Relaxed crystal structures

BaFe2S4 (I422), relaxed in r2SCAN:
{"group": "I422", "cell": {"a": 7.881, "c": 5.593}, "sites": [["Ba", "2a", 0, 0, 0], ["Fe", "4c", 0, 0.5, 0], ["S", "8j", 0.3432, 0.8432, 0.25]]}

NaFeS2 (I4/mcm), relaxed in r2SCAN:
{"group": "I4/mcm", "cell": {"a": 7.262, "c": 5.911}, "sites": [["Na", "4a", 0, 0, 0.25], ["Fe", "4b", 0, 0.5, 0.25], ["S", "8h", 0.1669, 0.6669, 0]]}

BaFe2S4 (Cccm), relaxed in r2SCAN:
{"group": "Cccm", "cell": {"a": 5.613, "b": 11.13, "c": 11.155}, "sites": [["Ba", "4a", 0, 0, 0.25], ["Fe", "8l", -0.0003, 0.2541, 0], ["S", "8l", 0.2424, 0.0933, 0], ["S", "8k", 0.25, 0.25, 0.3434]]}

BaFe2S4 (P4/nbm), relaxed in r2SCAN:
{"group": "P4/nbm", "origin": 1, "cell": {"a": 7.878, "c": 5.604}, "sites": [["Ba", "2a", 0, 0, 0], ["Fe", "2c", 0, 0.5, 0], ["Fe", "2d", 0, 0.5, 0.5], ["S", "8m", 0.3432, 0.8432, 0.249]]}

BaFe2S4 (Fddd), relaxed in r2SCAN:
{"group": "Fddd", "origin": 2, "cell": {"a": 21.179, "b": 22.027, "c": 11.985}, "sites": [["Ba", "8a", 0.125, 0.125, 0.125], ["Ba", "8b", 0.125, 0.125, 0.625], ["Ba", "16f", 0.125, 0.8751, 0.125], ["Fe", "32h", 0.0135, -0.0001, 0.383], ["Fe", "32h", 0.0513, -0.0001, -0.0777], ["S", "32h", 0.0001, 0.0787, 0.0001], ["S", "32h", 0, 0.0788, 0.4999], ["S", "32h", 0.0981, -0.0001, 0.2702], ["S", "32h", 0.0663, 0, -0.2619]]}
